Relaxed crystal structures

Mg3Zn2O5 (I4/mmm), relaxed in r2SCAN:
{"group": "I4/mmm", "cell": {"a": 2.89, "c": 28.958}, "sites": [["Mg", "2a", 0, 0, 0], ["Mg", "4e", 0, 0, 0.2862], ["Zn", "4e", 0, 0, 0.4245], ["O", "2b", 0, 0, 0.5], ["O", "4e", 0, 0, 0.0756], ["O", "4e", 0, 0, 0.2123]]}

Mg3Zn2O5 (C2/m), relaxed in r2SCAN:
{"group": "I2/m", "cell": {"a": 6.684, "b": 4.226, "c": 6.702, "beta": 89.84}, "sites": [["Mg", "2a", 0, 0, 0], ["Mg", "4i", 0.4022, 0, 0.2016], ["Zn", "4i", 0.198, 0, 0.5999], ["O", "2b", 0, 0.5, 0], ["O", "4i", 0.3989, 0.5, 0.2061], ["O", "4i", 0.1978, 0.5, 0.5962]]}

Mg3Zn2O5 (Cmc21), relaxed in r2SCAN:
{"group": "Cmc2_1", "cell": {"a": 16.31, "b": 5.633, "c": 5.14}, "sites": [["Mg", "4a", 0, 0.3293, 0], ["Mg", "8b", 0.1998, 0.3321, 0.0013], ["Zn", "8b", 0.3999, 0.3327, -0.0006], ["O", "4a", 0, 0.3366, 0.3848], ["O", "8b", 0.2006, 0.3349, 0.3861], ["O", "8b", 0.3999, 0.3327, 0.3867]]}

Mg3Zn2O5 (P3m1), relaxed in r2SCAN:
{"group": "P3m1", "cell": {"a": 3.05, "c": 102.018}, "sites": [["O", "1a", 0, 0, 0], ["O", "1b", "1/3", "2/3", 0.0235], ["O", "1c", "2/3", "1/3", 0.0471], ["O", "1a", 0, 0, 0.0707], ["O", "1b", "1/3", "2/3", 0.0943], ["O", "1c", "2/3", "1/3", 0.1179], ["O", "1a", 0, 0, 0.1415], ["O", "1b", "1/3", "2/3", 0.1651], ["O", "1c", "2/3", "1/3", 0.1887], ["O", "1a", 0, 0, 0.2123], ["O", "1b", "1/3", "2/3", 0.2359], ["O", "1c", "2/3", "1/3", 0.2595], ["O", "1a", 0, 0, 0.2831], ["O", "1b", "1/3", "2/3", 0.3067], ["O", "1c", "2/3", "1/3", 0.3303], ["O", "1a", 0, 0, 0.3539], ["O", "1b", "1/3", "2/3", 0.3775], ["O", "1c", "2/3", "1/3", 0.4011], ["O", "1a", 0, 0, 0.4247], ["O", "1b", "1/3", "2/3", 0.4483], ["O", "1c", "2/3", "1/3", 0.4719], ["O", "1a", 0, 0, 0.4954], ["O", "1b", "1/3", "2/3", 0.519], ["O", "1c", "2/3", "1/3", 0.5425], ["O", "1a", 0, 0, 0.5651], ["O", "1b", "1/3", "2/3", 0.5919], ["O", "1a", 0, 0, 0.6189], ["O", "1b", "1/3", "2/3", 0.6458], ["O", "1a", 0, 0, 0.6728], ["O", "1b", "1/3", "2/3", 0.6997], ["O", "1a", 0, 0, 0.7267], ["O", "1b", "1/3", "2/3", 0.7537], ["O", "1a", 0, 0, 0.7806], ["O", "1b", "1/3", "2/3", 0.8076], ["O", "1a", 0, 0, 0.8346], ["O", "1b", "1/3", "2/3", 0.8616], ["O", "1a", 0, 0, 0.8886], ["O", "1b", "1/3", "2/3", 0.9156], ["O", "1a", 0, 0, 0.9426], ["O", "1b", "1/3", "2/3", 0.9699], ["Mg", "1c", "2/3", "1/3", 0.0121], ["Mg", "1a", 0, 0, 0.0357], ["Mg", "1b", "1/3", "2/3", 0.0593], ["Mg", "1c", "2/3", "1/3", 0.0829], ["Mg", "1a", 0, 0, 0.1065], ["Mg", "1b", "1/3", "2/3", 0.1301], ["Mg", "1c", "2/3", "1/3", 0.1537], ["Mg", "1a", 0, 0, 0.1773], ["Mg", "1b", "1/3", "2/3", 0.2009], ["Mg", "1c", "2/3", "1/3", 0.2245], ["Mg", "1a", 0, 0, 0.2481], ["Mg", "1b", "1/3", "2/3", 0.2717], ["Mg", "1c", "2/3", "1/3", 0.2953], ["Mg", "1a", 0, 0, 0.3189], ["Mg", "1b", "1/3", "2/3", 0.3425], ["Mg", "1c", "2/3", "1/3", 0.3661], ["Mg", "1a", 0, 0, 0.3897], ["Mg", "1b", "1/3", "2/3", 0.4133], ["Mg", "1c", "2/3", "1/3", 0.4369], ["Mg", "1a", 0, 0, 0.4604], ["Mg", "1b", "1/3", "2/3", 0.484], ["Mg", "1c", "2/3", "1/3", 0.5076], ["Mg", "1a", 0, 0, 0.5312], ["Mg", "1b", "1/3", "2/3", 0.555], ["Zn", "1a", 0, 0, 0.5833], ["Zn", "1b", "1/3", "2/3", 0.6106], ["Zn", "1a", 0, 0, 0.6377], ["Zn", "1b", "1/3", "2/3", 0.6646], ["Zn", "1a", 0, 0, 0.6916], ["Zn", "1b", "1/3", "2/3", 0.7186], ["Zn", "1a", 0, 0, 0.7455], ["Zn", "1b", "1/3", "2/3", 0.7725], ["Zn", "1a", 0, 0, 0.7995], ["Zn", "1b", "1/3", "2/3", 0.8264], ["Zn", "1a", 0, 0, 0.8534], ["Zn", "1b", "1/3", "2/3", 0.8804], ["Zn", "1a", 0, 0, 0.9074], ["Zn", "1b", "1/3", "2/3", 0.9343], ["Zn", "1a", 0, 0, 0.9614], ["Zn", "1b", "1/3", "2/3", 0.9885]]}

Mg3Zn2O5 (Cmcm), relaxed in r2SCAN:
{"group": "Cmcm", "cell": {"a": 4.226, "b": 21.208, "c": 4.226}, "sites": [["Mg", "4c", 0, 0.0504, 0.25], ["Mg", "4c", 0, 0.2495, 0.25], ["Zn", "4c", 0, 0.45, 0.25], ["Mg", "4c", 0, 0.6499, 0.25], ["Zn", "4c", 0, 0.8497, 0.25], ["O", "4c", 0, 0.1498, 0.25], ["O", "4c", 0, 0.3486, 0.25], ["O", "4c", 0, 0.5517, 0.25], ["O", "4c", 0, 0.7483, 0.25], ["O", "4c", 0, 0.9515, 0.25]]}

Mg3Zn2O5 (C2/m), relaxed in r2SCAN:
{"group": "C2/m", "cell": {"a": 94.976, "b": 3.02, "c": 5.888, "beta": 89.74}, "sites": [["Zn", "4i", 0.0105, 0, 0.1714], ["O", "4i", 0.0106, 0, 0.8324], ["O", "4i", 0.0185, 0.5, 0.3316], ["Zn", "4i", 0.0186, 0.5, 0.6703], ["Zn", "4i", 0.0396, 0.5, 0.3257], ["O", "4i", 0.0397, 0.5, 0.6647], ["O", "4i", 0.0477, 0, 0.1649], ["Zn", "4i", 0.0475, 0, 0.8275], ["Zn", "4i", 0.069, 0, 0.1635], ["O", "4i", 0.0687, 0, 0.8244], ["O", "4i", 0.0769, 0.5, 0.3219], ["Zn", "4i", 0.0758, 0.5, 0.6528], ["Zn", "4i", 0.099, 0.5, 0.3355], ["O", "4i", 0.0972, 0.5, 0.6695], ["O", "4i", 0.1052, 0, 0.1627], ["Zn", "4i", 0.1024, 0, 0.8512], ["Mg", "4i", 0.1273, 0, 0.141], ["Mg", "4i", 0.1296, 0, 0.6287], ["O", "4i", 0.1287, 0.5, 0.3896], ["O", "4i", 0.1277, 0.5, 0.8774], ["O", "4i", 0.1504, 0, 0.131], ["O", "4i", 0.1508, 0, 0.6338], ["Mg", "4i", 0.1506, 0.5, 0.3791], ["Mg", "4i", 0.1505, 0.5, 0.8853], ["Mg", "4i", 0.1727, 0, 0.1302], ["Mg", "4i", 0.1727, 0, 0.6312], ["O", "4i", 0.1727, 0.5, 0.38], ["O", "4i", 0.1727, 0.5, 0.8814], ["O", "4i", 0.1948, 0, 0.1291], ["O", "4i", 0.1948, 0, 0.629], ["Mg", "4i", 0.1948, 0.5, 0.3789], ["Mg", "4i", 0.1948, 0.5, 0.8792], ["Mg", "4i", 0.2169, 0, 0.1275], ["Mg", "4i", 0.2169, 0, 0.6274], ["O", "4i", 0.2169, 0.5, 0.3775], ["O", "4i", 0.2169, 0.5, 0.8774], ["O", "4i", 0.239, 0, 0.1258], ["O", "4i", 0.239, 0, 0.6258], ["Mg", "4i", 0.239, 0.5, 0.3758], ["Mg", "4i", 0.239, 0.5, 0.8758]]}

Mg3Zn2O5 (Cmcm), relaxed in r2SCAN:
{"group": "Cmcm", "cell": {"a": 17.38, "b": 6.008, "c": 4.258}, "sites": [["Mg", "4c", 0, 0.3298, 0.25], ["Mg", "8g", 0.1996, 0.3322, 0.25], ["Zn", "8g", 0.3997, 0.3337, 0.25], ["O", "4c", 0, 0.6641, 0.25], ["O", "8g", 0.2008, 0.6652, 0.25], ["O", "8g", 0.4, 0.6678, 0.25]]}

Mg3Zn2O5 (Immm), relaxed in r2SCAN:
{"group": "Immm", "cell": {"a": 2.994, "b": 14.961, "c": 4.228}, "sites": [["Mg", "2a", 0, 0, 0], ["Mg", "4g", 0, 0.1991, 0], ["Zn", "4g", 0, 0.3989, 0], ["O", "2c", 0.5, 0.5, 0], ["O", "4h", 0, 0.2028, 0.5], ["O", "4h", 0, 0.4003, 0.5]]}
